Relaxed crystal structures

Ti3GeO8 (P2/m), relaxed in HSEsol:
{"group": "P2/m", "cell": {"a": 9.03, "b": 2.903, "c": 4.509, "beta": 90.24}, "sites": [["Ge", "1a", 0, 0, 0], ["Ti", "1d", 0.5, 0, 0], ["Ti", "2n", 0.2451, 0.5, 0.5013], ["O", "2m", 0.1463, 0, 0.2984], ["O", "2m", 0.6568, 0, 0.3059], ["O", "2n", 0.4025, 0.5, 0.1973], ["O", "2n", 0.0951, 0.5, 0.8111]]}

Mg2TiO4 (P4322), relaxed in r2SCAN:
{"group": "P4_322", "cell": {"a": 5.978, "c": 8.396}, "sites": [["Mg", "4a", 0, 0.2485, 0], ["Mg", "4c", 0.2521, 0.2521, 0.625], ["Ti", "4b", 0.5, 0.2365, 0], ["O", "8d", 0.0266, 0.2627, 0.2477], ["O", "8d", 0.2607, 0.4831, 0.0167]]}

Ba4Zr3TiO12 (Im-3m), relaxed in r2SCAN:
{"group": "Im-3m", "cell": {"a": 8.306}, "sites": [["Ti", "2a", 0, 0, 0], ["Zr", "6b", 0, 0.5, 0.5], ["Ba", "8c", 0.25, 0.25, 0.25], ["O", "12e", 0.2421, 0, 0], ["O", "12d", 0.25, 0, 0.5]]}
